Relaxed structures from a DFT study of the Frank partial of vacancy type in BAs (F-43m)

They can include metastable forms and reference structures, such as a clean host or a free molecule. Learned potentials proposed many of the starting structures, and made any amorphous part.

A clean dipole's atoms and cell (154 As and 154 B atoms, net moment 1 μB), relaxed in r2SCAN:
308
Lattice="18.7395 -17.6993 -1.906 16.7518 17.6993 1.5242 0 0 6.7669" pbc="T T T"
B 29.994 -5.352 -0.363
As 29.987 -3.235 -0.387
B 26.036 -2.768 -0.396
B 31.961 -2.478 -0.386
As 26.152 -9.309 -0.273
As 28.058 -6.213 -0.342
B 24.184 -5.984 -0.261
As 16.224 -15.252 -0.201
B 18.226 -14.569 -0.203
As 18.251 -12.5 -0.197
B 14.262 -11.755 -0.168
B 20.24 -11.79 -0.21
As 14.29 -9.682 -0.156
As 20.264 -9.722 -0.211
B 16.286 -9.1 -0.182
B 22.23 -8.942 -0.231
As 16.312 -7.065 -0.181
As 22.245 -6.87 -0.23
B 18.275 -6.411 -0.199
As 18.281 -4.391 -0.195
As 24.178 -3.895 -0.248
B 14.443 -3.665 -0.182
B 20.198 -3.686 -0.201
As 14.595 -1.679 -0.231
As 20.103 -1.689 -0.163
B 16.458 -1.011 -0.2
B 10.367 -8.606 -0.1
As 10.368 -6.506 -0.083
B 12.388 -6.137 -0.129
As 12.44 -4.111 -0.129
B 21.928 -0.987 -0.118
As 21.926 0.984 -0.077
B 6.478 -5.366 -0.034
As 6.499 -3.218 -0.013
B 8.511 -2.612 -0.011
As 2.443 -0.335 0.017
As 8.315 -0.222 0.132
B 6.356 0.424 0.069
B 23.944 1.145 0.203
B 27.015 0.319 1.096
As 28.994 -0.387 1.221
B 27.057 -5.578 1.349
As 27.044 -3.406 1.305
B 28.987 -2.55 1.299
As 34.949 -0.346 1.308
B 32.965 0.341 1.293
As 26.966 2.607 1.348
B 28.968 3.232 1.345
B 25.159 -8.688 1.425
As 25.174 -6.584 1.419
As 11.824 -1.405 1.352
B 13.742 -1.002 1.445
As 13.683 0.971 1.42
As 29.015 5.367 1.376
B 25.149 6.494 1.44
As 19.229 -15.251 1.486
B 21.22 -14.529 1.482
As 15.251 -12.47 1.515
As 21.24 -12.447 1.478
B 17.252 -11.828 1.5
B 23.207 -11.664 1.462
As 17.279 -9.771 1.504
As 23.226 -9.571 1.455
B 19.262 -9.082 1.486
B 13.325 -8.934 1.546
As 19.279 -7.035 1.488
B 15.344 -6.374 1.515
B 21.236 -6.277 1.469
As 15.381 -4.362 1.508
As 21.227 -4.238 1.481
B 17.322 -3.718 1.5
B 23.155 -3.382 1.469
As 17.342 -1.695 1.498
B 19.205 -1.02 1.526
As 19.179 0.999 1.545
B 15.516 1.692 1.484
As 15.345 3.687 1.53
B 17.27 4.384 1.537
As 23.153 6.064 1.523
As 17.247 6.405 1.536
B 19.216 7.052 1.532
As 25.143 8.593 1.451
As 19.219 9.089 1.524
B 15.225 9.726 1.538
B 21.221 9.663 1.51
As 21.229 11.745 1.509
As 15.231 11.796 1.532
B 17.223 12.5 1.525
As 17.228 14.571 1.524
B 19.231 15.254 1.524
As 11.328 -9.418 1.577
As 13.349 -6.887 1.552
As 7.429 -6.184 1.646
B 9.406 -5.67 1.628
B 11.483 -3.355 1.581
As 22.987 -1.367 1.574
B 21.053 1.666 1.607
As 21.122 3.646 1.55
B 11.311 3.917 1.563
B 23.136 4.017 1.573
As 11.297 6.012 1.572
B 7.398 6.273 1.647
B 13.25 6.883 1.552
As 13.251 8.959 1.551
B 9.314 9.356 1.583
As 9.433 -3.518 1.655
As 3.491 -3.148 1.689
B 5.491 -2.471 1.689
As 5.402 -0.321 1.743
B 3.436 0.37 1.716
As 3.48 2.491 1.697
As 9.384 2.871 1.673
B 5.45 3.274 1.689
As 5.465 5.387 1.673
B 24.247 0.387 1.881
B 9.24 0.692 1.853
As 26.052 -0.501 2.739
As 11.028 0.195 2.905
B 29.982 0.346 2.937
As 28.058 -6.213 3.041
B 29.994 -5.352 3.021
As 29.986 -3.235 2.996
B 26.036 -2.768 2.988
B 31.961 -2.478 2.997
As 31.961 -0.36 2.974
As 29.967 2.488 3.02
B 31.97 3.149 3.021
As 26.152 -9.309 3.11
B 24.184 -5.984 3.123
As 24.178 -3.895 3.135
B 12.656 1.44 3.095
B 26.061 3.524 3.091
As 26.098 5.653 3.108
B 28.071 6.181 3.082
As 16.224 -15.252 3.182
B 18.226 -14.569 3.18
As 18.251 -12.5 3.186
B 14.262 -11.755 3.216
B 20.24 -11.79 3.173
As 14.29 -9.682 3.228
As 20.264 -9.722 3.172
B 16.286 -9.1 3.202
B 22.23 -8.942 3.152
As 16.312 -7.065 3.202
As 22.245 -6.87 3.153
B 18.275 -6.411 3.185
As 18.281 -4.391 3.188
B 14.443 -3.665 3.201
B 20.198 -3.686 3.182
As 14.595 -1.679 3.152
As 20.103 -1.689 3.221
B 16.458 -1.011 3.183
As 16.416 1.01 3.184
B 18.283 1.69 3.229
As 12.367 3.423 3.231
As 18.237 3.71 3.228
B 14.306 4.254 3.228
B 20.177 4.342 3.239
As 14.271 6.291 3.238
As 20.188 6.355 3.223
B 22.19 6.842 3.215
B 16.236 7.036 3.23
As 22.192 8.902 3.198
As 16.233 9.084 3.227
B 24.182 9.408 3.158
B 12.25 9.594 3.246
B 18.221 9.766 3.218
As 12.255 11.69 3.235
As 18.229 11.825 3.215
B 14.226 12.457 3.224
B 20.233 12.465 3.206
As 14.227 14.541 3.214
B 16.219 15.252 3.215
B 10.367 -8.606 3.283
As 10.368 -6.506 3.3
B 12.388 -6.137 3.254
B 6.478 -5.366 3.35
As 12.44 -4.111 3.254
B 21.927 -0.987 3.266
As 21.926 0.984 3.307
As 24.054 3.18 3.274
As 8.395 5.644 3.336
B 10.299 6.619 3.274
As 10.311 8.729 3.27
As 6.499 -3.218 3.37
B 8.511 -2.612 3.373
As 2.443 -0.335 3.4
B 0.464 0.348 3.388
As 6.444 2.595 3.384
B 8.383 3.509 3.362
As 8.315 -0.222 3.515
B 6.356 0.424 3.453
B 23.943 1.145 3.586
B 27.014 0.319 4.479
As 28.993 -0.387 4.605
B 27.056 -5.578 4.733
As 27.044 -3.406 4.688
B 28.987 -2.55 4.682
As 11.824 -1.405 4.735
As 34.95 -0.346 4.691
B 32.966 0.341 4.676
As 26.966 2.607 4.731
B 28.968 3.232 4.728
B 23.207 -11.664 4.845
As 23.226 -9.571 4.838
B 25.159 -8.688 4.808
As 25.174 -6.584 4.803
B 13.742 -1.002 4.829
As 13.683 0.971 4.803
As 29.015 5.367 4.759
B 25.149 6.494 4.824
As 25.143 8.593 4.835
As 19.229 -15.251 4.87
B 21.22 -14.529 4.866
As 15.251 -12.47 4.899
As 21.24 -12.447 4.862
B 17.252 -11.828 4.883
As 17.279 -9.771 4.888
B 19.262 -9.082 4.869
B 13.325 -8.934 4.93
As 19.279 -7.035 4.871
As 13.349 -6.887 4.935
B 15.344 -6.374 4.898
B 21.236 -6.277 4.853
As 15.381 -4.362 4.891
As 21.227 -4.238 4.864
B 17.322 -3.718 4.883
B 23.155 -3.382 4.853
As 17.342 -1.695 4.882
B 19.205 -1.02 4.91
As 19.179 0.999 4.928
B 15.516 1.692 4.867
As 21.122 3.646 4.934
As 15.345 3.687 4.913
B 11.311 3.917 4.946
B 17.27 4.384 4.92
As 23.153 6.064 4.907
As 17.247 6.405 4.92
B 13.25 6.883 4.935
B 19.216 7.052 4.915
As 13.251 8.959 4.934
As 19.219 9.089 4.907
B 15.225 9.726 4.921
B 21.221 9.663 4.894
As 21.229 11.745 4.893
As 15.231 11.796 4.915
B 17.223 12.5 4.908
As 17.228 14.571 4.907
B 19.231 15.254 4.908
As 11.328 -9.418 4.96
As 7.429 -6.184 5.03
B 9.406 -5.67 5.011
As 9.433 -3.518 5.039
B 11.483 -3.355 4.965
As 22.987 -1.367 4.957
B 21.053 1.666 4.991
B 23.136 4.017 4.956
As 11.297 6.012 4.955
B 7.398 6.273 5.03
B 9.314 9.356 4.966
As 3.491 -3.147 5.072
B 5.491 -2.471 5.072
As 5.402 -0.321 5.127
B 3.436 0.37 5.1
As 3.48 2.491 5.08
As 9.384 2.871 5.056
B 5.45 3.274 5.073
As 5.465 5.387 5.057
B 9.24 0.692 5.237
B 24.246 0.388 5.263
As 26.052 -0.501 6.123
As 11.028 0.195 6.289
B 29.982 0.346 6.32
As 31.961 -0.36 6.357
As 29.967 2.488 6.404
B 31.97 3.149 6.404
B 12.656 1.44 6.479
B 26.061 3.524 6.475
As 26.099 5.653 6.492
B 28.071 6.181 6.466
B 24.182 9.408 6.541
As 16.416 1.01 6.567
B 18.283 1.69 6.612
As 12.367 3.423 6.615
As 18.237 3.71 6.612
B 14.306 4.254 6.612
B 20.177 4.342 6.622
As 14.271 6.291 6.621
As 20.188 6.355 6.607
B 22.19 6.842 6.598
B 16.236 7.036 6.613
As 22.192 8.902 6.581
As 16.233 9.084 6.611
B 12.25 9.594 6.629
B 18.221 9.766 6.601
As 12.255 11.69 6.618
As 18.229 11.825 6.598
B 14.226 12.457 6.608
B 20.233 12.465 6.589
As 14.227 14.541 6.597
B 16.219 15.252 6.599
As 24.054 3.18 6.657
B 8.383 3.509 6.746
As 8.395 5.644 6.72
B 10.299 6.619 6.658
As 10.311 8.729 6.653
B 0.464 0.348 6.771
As 6.444 2.595 6.767

A clean dipole's atoms and cell (154 As and 154 B atoms), relaxed in r2SCAN:
308
Lattice="18.0776 -17.9397 -1.6002 17.0633 17.9397 1.6524 0 0 6.7669" pbc="T T T"
B 10.524 -8.77 0.045
As 10.555 -6.707 0.046
B 6.671 -5.619 0.029
As 18.348 -4.467 0.045
As 12.595 -4.185 0.048
B 20.267 -3.819 0.05
B 14.564 -3.648 0.042
As 6.737 -3.526 0.019
B 8.722 -3.075 -0.014
B 2.867 -2.521 0.025
As 20.349 -1.788 0.003
As 14.649 -1.618 0.036
B 22.277 -1.142 -0.014
B 16.594 -0.995 0.027
B 10.839 -0.676 -0.032
As 3.013 -0.395 0.02
As 16.206 -15.436 0.073
B 18.222 -14.784 0.08
As 18.278 -12.702 0.074
B 20.265 -12.024 0.081
B 14.369 -11.847 0.06
As 20.284 -9.945 0.076
As 14.405 -9.778 0.053
As 26.13 -9.413 0.104
B 16.376 -9.198 0.06
B 22.237 -9.196 0.086
As 16.398 -7.142 0.052
As 22.232 -7.133 0.081
B 18.347 -6.517 0.058
B 24.146 -6.282 0.101
B 12.544 -6.225 0.051
As 27.992 -6.183 0.148
B 29.92 -5.267 0.11
As 24.088 -4.27 0.1
As 29.899 -3.112 0.109
B 31.945 -2.41 0.088
As 32.047 -0.282 0.051
B 25.73 -2.896 0.283
B 25.109 -1.548 1.111
As 25.477 0.404 1.63
B 23.569 4.038 1.647
As 11.478 -9.543 1.735
B 13.459 -9.027 1.742
As 13.49 -6.977 1.736
As 7.617 -6.405 1.723
B 15.457 -6.417 1.741
B 9.599 -5.904 1.727
As 15.492 -4.373 1.731
As 9.653 -3.818 1.722
B 17.43 -3.757 1.733
B 11.651 -3.409 1.724
As 3.839 -3.263 1.716
B 5.864 -2.676 1.716
As 23.173 -1.833 1.681
As 17.513 -1.714 1.71
As 11.702 -1.369 1.716
B 19.445 -1.078 1.695
B 13.706 -0.896 1.714
As 6.082 -0.489 1.709
B 4.084 0.296 1.704
B 33.135 0.39 1.735
As 19.583 0.956 1.681
As 13.846 1.11 1.709
B 21.528 1.556 1.665
B 15.785 1.75 1.704
As 4.169 2.437 1.694
B 6.18 3.188 1.699
As 10.165 3.178 1.704
B 29.392 3.464 1.719
As 21.58 3.58 1.673
As 15.818 3.793 1.699
B 11.944 4.299 1.706
B 17.754 4.431 1.692
As 6.161 5.37 1.695
As 29.453 5.545 1.705
As 23.603 6.103 1.665
As 11.924 6.341 1.707
B 8.028 6.434 1.702
As 17.759 6.484 1.692
B 25.58 6.613 1.671
B 19.72 7.088 1.685
B 13.854 7.162 1.701
As 25.602 8.68 1.678
As 19.739 9.149 1.685
As 13.852 9.233 1.702
B 9.916 9.611 1.722
B 21.719 9.704 1.681
B 15.821 9.947 1.694
As 21.754 11.784 1.68
As 15.841 12.028 1.693
B 17.841 12.686 1.685
As 17.905 14.773 1.68
As 19.213 -15.491 1.777
B 15.248 -14.698 1.763
As 21.262 -12.701 1.776
As 15.315 -12.608 1.756
B 17.301 -11.994 1.763
B 23.231 -11.929 1.784
As 17.333 -9.923 1.756
As 23.239 -9.816 1.781
B 19.296 -9.274 1.764
B 25.146 -8.861 1.796
As 19.301 -7.219 1.755
As 25.154 -6.785 1.801
B 21.231 -6.527 1.765
As 21.187 -4.502 1.751
B 23.062 -3.8 1.771
B 28.888 -2.406 1.817
As 29.045 -0.176 1.793
As 27.415 2.96 1.751
B 26.976 -5.601 1.854
As 26.899 -3.385 1.956
B 27.351 0.945 2.43
B 24.398 1.202 3.271
As 24.509 3.276 3.331
B 9.071 3.759 3.347
As 17.036 17.597 3.343
B 14.368 -11.847 3.442
As 14.404 -9.779 3.438
B 16.376 -9.198 3.445
B 10.524 -8.77 3.419
As 16.397 -7.143 3.437
As 10.555 -6.707 3.412
B 18.347 -6.518 3.443
B 12.544 -6.225 3.416
B 6.671 -5.619 3.414
As 18.347 -4.468 3.431
As 12.595 -4.185 3.405
B 20.266 -3.82 3.435
B 14.565 -3.648 3.413
As 6.738 -3.526 3.416
B 2.865 -2.52 3.404
As 20.344 -1.791 3.388
As 14.65 -1.618 3.394
B 22.268 -1.14 3.369
B 16.596 -0.995 3.392
As 3.005 -0.395 3.388
As 32.13 -0.296 3.442
B 7.114 0.202 3.432
B 1.018 0.339 3.384
B 30.202 0.451 3.427
As 22.412 0.85 3.364
As 16.736 1.044 3.38
B 18.669 1.67 3.374
B 13.02 1.773 3.446
As 7.225 2.539 3.395
As 30.317 2.629 3.405
B 3.157 3.138 3.381
As 18.695 3.716 3.379
As 12.979 3.776 3.399
B 26.472 3.841 3.365
B 20.647 4.307 3.371
B 14.883 4.488 3.395
As 9.031 5.866 3.383
As 26.513 5.871 3.374
B 28.507 6.332 3.389
As 20.672 6.352 3.374
As 14.854 6.526 3.392
B 10.915 6.917 3.395
B 22.654 6.868 3.364
B 16.801 7.199 3.385
As 22.674 8.937 3.371
As 10.917 9.014 3.407
As 16.807 9.26 3.384
B 24.654 9.455 3.376
B 12.851 9.886 3.394
B 18.783 9.89 3.378
As 12.853 11.997 3.397
As 18.818 11.969 3.376
B 20.817 12.568 3.372
B 14.844 12.721 3.384
As 14.876 14.815 3.376
B 16.912 15.486 3.368
As 16.208 -15.436 3.462
B 18.224 -14.785 3.468
As 18.279 -12.703 3.459
B 20.266 -12.026 3.465
As 20.284 -9.947 3.459
As 26.134 -9.423 3.488
B 22.236 -9.197 3.469
As 22.231 -7.135 3.464
B 24.143 -6.285 3.484
As 27.994 -6.186 3.533
B 29.926 -5.276 3.494
As 24.083 -4.276 3.483
B 8.723 -3.078 3.455
As 29.91 -3.129 3.495
B 31.964 -2.418 3.473
B 10.838 -0.678 3.463
B 25.718 -2.911 3.659
As 8.851 -1.034 3.811
As 11.107 1.274 3.829
B 27.333 0.958 4.265
B 25.08 -1.554 4.451
As 25.45 0.401 4.875
As 27.411 2.957 4.986
B 23.569 4.037 5.035
B 15.226 -14.705 5.145
As 15.308 -12.613 5.139
B 17.298 -11.998 5.146
As 17.332 -9.926 5.139
As 11.472 -9.542 5.119
B 19.296 -9.277 5.147
B 13.454 -9.023 5.126
As 19.301 -7.222 5.139
As 13.482 -6.967 5.12
B 21.23 -6.53 5.149
As 7.617 -6.411 5.106
B 15.453 -6.412 5.124
B 9.614 -5.962 5.111
As 21.187 -4.506 5.135
As 15.483 -4.367 5.114
As 9.682 -3.922 5.106
B 17.424 -3.753 5.116
B 11.681 -3.482 5.108
As 3.824 -3.268 5.099
B 5.832 -2.675 5.099
As 23.166 -1.839 5.064
As 17.499 -1.709 5.094
As 11.812 -1.472 5.1
B 19.437 -1.077 5.081
B 13.773 -0.911 5.097
As 5.971 -0.463 5.091
As 29.014 -0.171 5.051
B 4.026 0.307 5.085
B 33.144 0.389 5.138
As 19.568 0.957 5.081
As 13.982 1.102 5.091
B 21.522 1.556 5.071
B 15.871 1.749 5.084
As 4.16 2.444 5.077
B 6.179 3.198 5.082
As 10.087 3.43 5.085
B 29.389 3.462 5.074
As 21.578 3.58 5.064
As 15.833 3.792 5.082
B 11.968 4.345 5.089
B 17.761 4.435 5.074
As 6.162 5.371 5.078
As 29.452 5.544 5.082
As 23.603 6.102 5.056
B 8.041 6.416 5.086
As 11.925 6.375 5.091
As 17.763 6.486 5.074
B 25.58 6.613 5.075
B 19.722 7.09 5.067
B 13.859 7.173 5.084
As 25.601 8.68 5.075
As 19.74 9.15 5.068
As 13.853 9.242 5.086
B 9.919 9.606 5.106
B 21.72 9.705 5.064
B 15.822 9.951 5.077
As 21.754 11.784 5.064
As 15.84 12.032 5.076
B 17.84 12.689 5.068
As 17.903 14.775 5.061
As 19.219 -15.491 5.163
As 21.263 -12.7 5.161
B 23.231 -11.928 5.167
As 23.24 -9.815 5.164
B 25.146 -8.86 5.175
As 25.153 -6.784 5.182
B 26.975 -5.597 5.236
B 23.06 -3.805 5.155
B 28.881 -2.403 5.175
As 26.895 -3.377 5.336
As 8.85 -1.032 6.386
As 11.108 1.275 6.364
As 22.485 0.839 6.747
B 24.539 1.188 6.663
B 13.023 1.773 6.737
As 24.527 3.256 6.714
B 26.509 3.693 6.748
B 22.648 6.869 6.748
As 17.048 17.597 6.745
B 7.111 0.204 6.751
B 1.034 0.338 6.78
B 30.04 0.499 6.8
As 16.728 1.045 6.791
B 18.654 1.671 6.776
As 7.224 2.538 6.772
As 30.269 2.64 6.787
B 3.16 3.139 6.768
As 18.691 3.716 6.766
B 9.072 3.756 6.825
As 12.979 3.776 6.778
B 20.642 4.31 6.755
B 14.883 4.488 6.771
As 26.539 5.797 6.758
As 9.031 5.865 6.79
B 28.512 6.322 6.773
As 20.668 6.353 6.757
As 14.855 6.526 6.774
B 10.915 6.916 6.79
B 16.802 7.198 6.767
As 22.671 8.936 6.754
As 10.917 9.013 6.795
As 16.807 9.259 6.767
B 24.648 9.461 6.759
B 12.851 9.886 6.782
B 18.783 9.889 6.761
As 12.854 11.997 6.784
As 18.816 11.966 6.759
B 20.812 12.565 6.755
B 14.845 12.721 6.771
As 14.879 14.815 6.766
B 16.916 15.487 6.756

A clean dipole's atoms and cell (156 As and 156 B atoms), relaxed in r2SCAN:
312
Lattice="18.7502 -17.9147 -1.7558 16.7868 17.9147 1.5697 0 0 6.7669" pbc="T T T"
As 31.256 -3.241 -0.166
As 33.232 -0.366 -0.186
As 17.472 -15.462 -0.061
B 19.475 -14.75 -0.062
As 19.504 -12.663 -0.068
As 13.52 -12.577 -0.054
B 15.522 -11.97 -0.061
B 21.486 -11.909 -0.074
As 15.557 -9.895 -0.064
As 21.505 -9.821 -0.08
B 17.538 -9.242 -0.071
B 23.458 -8.987 -0.091
As 17.557 -7.186 -0.076
As 23.466 -6.906 -0.091
B 19.509 -6.486 -0.081
B 13.662 -6.407 -0.068
As 29.315 -6.213 -0.144
B 25.398 -5.984 -0.105
As 13.706 -4.387 -0.08
As 19.497 -4.446 -0.082
As 25.373 -3.891 -0.092
B 15.654 -3.755 -0.084
B 21.415 -3.714 -0.079
B 27.212 -2.767 -0.146
As 15.713 -1.717 -0.099
B 12.118 -1.017 -0.123
B 17.58 -1.031 -0.088
B 11.633 -8.935 -0.046
As 11.658 -6.887 -0.047
B 7.686 -5.632 -0.011
As 7.727 -3.484 0.001
B 9.798 -3.338 -0.035
B 3.738 -2.478 0.013
As 21.327 -1.704 -0.049
B 23.198 -0.993 0.008
As 3.647 -0.333 0.039
B 7.551 0.646 0.109
As 9.335 0.174 1.401
B 28.301 -5.579 1.538
As 28.29 -3.423 1.518
B 30.24 -2.556 1.514
As 30.255 -0.385 1.47
B 28.289 0.33 1.453
B 34.226 0.337 1.514
B 11.001 1.407 1.514
As 28.23 2.6 1.523
B 30.246 3.218 1.514
B 24.359 3.979 1.509
As 24.396 6.039 1.527
B 26.403 6.455 1.53
As 26.412 8.544 1.537
As 20.48 -15.437 1.632
B 16.469 -14.763 1.631
As 16.509 -12.677 1.629
As 22.489 -12.563 1.617
B 18.504 -11.99 1.624
B 12.57 -11.784 1.64
B 24.441 -11.707 1.605
As 18.53 -9.916 1.62
As 12.596 -9.708 1.642
As 24.459 -9.604 1.598
B 14.59 -9.168 1.629
B 20.501 -9.182 1.613
B 26.387 -8.672 1.574
As 14.619 -7.123 1.623
As 20.509 -7.119 1.611
As 26.402 -6.576 1.575
B 16.584 -6.498 1.615
B 22.455 -6.325 1.607
B 10.695 -6.128 1.65
As 16.6 -4.455 1.607
As 22.429 -4.282 1.616
As 10.755 -4.101 1.645
B 18.526 -3.773 1.606
B 12.775 -3.679 1.612
B 24.352 -3.424 1.636
As 12.967 -1.691 1.579
As 18.488 -1.729 1.596
B 14.838 -1.021 1.592
B 20.354 -1.035 1.604
As 14.776 1.013 1.573
As 20.335 0.996 1.578
B 16.641 1.715 1.588
B 22.221 1.666 1.581
As 10.696 3.389 1.603
As 22.33 3.648 1.57
As 16.564 3.757 1.591
B 12.629 4.26 1.598
B 18.491 4.434 1.588
As 12.584 6.307 1.605
B 8.616 6.549 1.634
As 18.485 6.478 1.585
B 14.537 7.102 1.596
B 20.452 7.098 1.576
As 8.635 8.642 1.637
As 20.465 9.149 1.574
As 14.527 9.169 1.597
B 10.557 9.59 1.615
B 22.463 9.684 1.559
B 16.503 9.899 1.588
As 22.478 11.774 1.566
As 16.508 11.976 1.587
B 12.511 12.558 1.598
B 18.505 12.663 1.58
As 18.515 14.751 1.582
B 14.489 15.424 1.584
As 8.659 -6.467 1.672
As 4.758 -3.21 1.701
B 6.784 -2.585 1.706
As 0.674 -0.349 1.71
B 4.616 0.397 1.74
As 4.72 2.562 1.695
B 6.683 3.458 1.684
As 6.695 5.582 1.669
As 24.2 -1.422 1.773
As 6.582 -0.243 1.784
B 25.586 -0.09 2.67
As 27.44 -0.624 3.132
As 29.303 -6.194 3.241
As 31.239 -3.235 3.219
B 27.332 -2.824 3.231
As 10.187 -1.394 3.192
As 33.214 -0.366 3.206
B 31.219 0.333 3.196
As 12.032 0.957 3.221
B 24.972 1.265 3.233
As 31.245 2.476 3.201
As 25.276 3.222 3.218
B 27.308 3.506 3.207
As 27.364 5.63 3.218
B 23.425 6.828 3.233
As 23.435 8.895 3.241
B 25.435 9.353 3.235
As 17.474 -15.462 3.323
B 19.476 -14.75 3.322
As 19.505 -12.662 3.316
As 13.517 -12.578 3.328
B 15.52 -11.972 3.321
B 21.486 -11.909 3.309
As 15.555 -9.897 3.319
As 21.506 -9.821 3.303
B 17.535 -9.246 3.312
B 23.46 -8.99 3.293
B 11.635 -8.933 3.337
As 17.552 -7.191 3.307
As 11.66 -6.886 3.336
As 23.473 -6.911 3.292
B 19.499 -6.494 3.302
B 13.664 -6.405 3.315
B 25.417 -6.004 3.281
As 19.479 -4.458 3.301
As 13.71 -4.386 3.303
As 25.422 -3.925 3.287
B 15.66 -3.754 3.3
B 21.383 -3.725 3.3
B 9.797 -3.338 3.348
As 15.729 -1.716 3.287
As 21.211 -1.723 3.311
B 12.113 -1.016 3.26
B 17.607 -1.032 3.298
As 17.562 1.016 3.279
As 22.99 0.986 3.311
B 13.865 1.695 3.256
B 19.447 1.693 3.285
As 13.674 3.698 3.285
As 19.447 3.73 3.277
B 9.633 3.868 3.311
B 21.394 4.347 3.273
B 15.59 4.435 3.283
As 9.615 5.959 3.318
As 21.418 6.371 3.264
As 15.551 6.473 3.285
B 11.56 6.888 3.303
B 17.506 7.17 3.278
As 11.559 8.977 3.306
As 17.505 9.228 3.277
B 13.516 9.808 3.292
B 19.491 9.88 3.268
As 13.516 11.901 3.29
As 19.506 11.959 3.269
B 15.498 12.649 3.281
B 21.515 12.57 3.262
As 15.497 14.739 3.278
B 17.498 15.448 3.276
B 7.685 -5.632 3.372
As 7.726 -3.484 3.384
B 3.739 -2.477 3.396
B 23.008 -0.999 3.353
As 3.649 -0.333 3.421
B 1.677 0.354 3.402
As 7.686 2.816 3.377
B 3.719 3.243 3.384
B 7.551 0.647 3.494
B 25.15 0.4 4.689
As 9.333 0.174 4.786
B 28.299 -5.575 4.948
As 28.284 -3.416 4.948
B 30.233 -2.555 4.921
As 30.214 -0.385 4.901
B 28.209 0.32 4.885
B 34.234 0.337 4.894
B 11 1.406 4.898
As 28.224 2.6 4.882
B 30.245 3.215 4.89
B 24.35 4.025 4.913
As 24.388 6.064 4.927
B 26.402 6.457 4.917
As 26.414 8.546 4.922
B 22.464 9.68 4.941
As 22.478 11.772 4.948
As 20.48 -15.437 5.015
B 16.467 -14.761 5.014
As 16.509 -12.675 5.013
As 22.489 -12.563 5.001
B 18.504 -11.989 5.008
B 12.575 -11.781 5.023
B 24.441 -11.707 4.99
As 18.53 -9.915 5.003
As 12.598 -9.706 5.025
As 24.46 -9.605 4.983
B 14.592 -9.167 5.012
B 20.502 -9.181 4.996
B 26.387 -8.673 4.965
As 14.62 -7.122 5.007
As 20.509 -7.117 4.992
As 26.403 -6.579 4.971
B 16.585 -6.497 5
B 22.457 -6.32 4.984
B 10.696 -6.127 5.033
As 16.6 -4.454 4.994
As 22.43 -4.273 4.983
As 10.755 -4.101 5.028
B 18.527 -3.773 4.996
B 12.775 -3.678 4.994
B 24.368 -3.416 4.964
As 12.966 -1.691 4.959
As 18.499 -1.729 5.007
As 24.12 -1.407 5.006
B 14.836 -1.021 4.97
B 20.372 -1.035 5.026
As 14.778 1.014 4.95
As 20.322 0.997 5.003
B 16.645 1.715 4.964
B 22.2 1.654 5.026
As 10.696 3.388 4.987
As 22.331 3.642 4.973
As 16.565 3.757 4.972
B 12.63 4.258 4.982
B 18.491 4.434 4.968
As 12.585 6.305 4.989
As 18.485 6.478 4.966
B 8.614 6.553 5.017
B 14.538 7.101 4.98
B 20.453 7.099 4.957
As 8.632 8.649 5.02
As 20.465 9.149 4.956
As 14.528 9.168 4.98
B 10.551 9.6 5
B 16.503 9.899 4.971
As 16.509 11.975 4.97
B 12.504 12.564 4.982
B 18.506 12.662 4.963
As 18.517 14.751 4.965
B 14.479 15.425 4.969
As 8.66 -6.466 5.055
As 4.758 -3.211 5.084
B 6.783 -2.586 5.089
As 0.678 -0.35 5.089
B 4.615 0.397 5.123
As 4.72 2.562 5.079
B 6.682 3.459 5.067
As 6.694 5.583 5.052
As 6.58 -0.243 5.167
B 25.16 1.158 6.174
As 10.192 -1.395 6.575
As 27.136 -0.349 6.578
B 31.256 0.338 6.567
As 12.035 0.957 6.603
B 13.87 1.694 6.639
As 31.243 2.478 6.583
As 25.332 3.164 6.557
B 27.342 3.505 6.591
As 27.374 5.628 6.603
As 21.413 6.378 6.647
B 23.421 6.839 6.623
As 23.433 8.901 6.63
B 25.434 9.356 6.619
B 21.515 12.569 6.645
As 17.54 1.018 6.666
As 23.183 0.965 6.699
B 19.412 1.699 6.672
As 13.676 3.698 6.669
As 19.438 3.735 6.661
B 9.633 3.869 6.693
B 15.592 4.434 6.667
B 21.385 4.359 6.654
As 9.614 5.96 6.7
As 15.552 6.473 6.669
B 11.559 6.888 6.684
B 17.507 7.169 6.661
As 11.559 8.976 6.685
As 17.506 9.227 6.66
B 13.516 9.808 6.674
B 19.491 9.879 6.651
As 13.517 11.901 6.671
As 19.506 11.958 6.653
B 15.499 12.649 6.662
As 15.499 14.738 6.659
B 17.499 15.448 6.657
B 1.674 0.354 6.787
As 7.687 2.816 6.76
B 3.719 3.243 6.768

The stacking fault alone (6 As and 6 B atoms), relaxed in r2SCAN:
12
Lattice="2.9301 0 1.6917 -0.9767 16.6213 1.6917 0 0 3.3834" pbc="T T T"
B 1.465 5.894 1.692
B -0.489 11.418 1.692
As -0.489 13.488 1.692
B 0.488 0.349 3.383
As 0.488 2.438 3.383
B 2.442 3.135 3.383
As 2.442 5.203 3.383
B 0.488 8.656 3.383
As 0.488 10.728 3.383
As 1.465 7.965 5.075
B 1.465 14.181 5.075
As 1.465 16.272 5.075
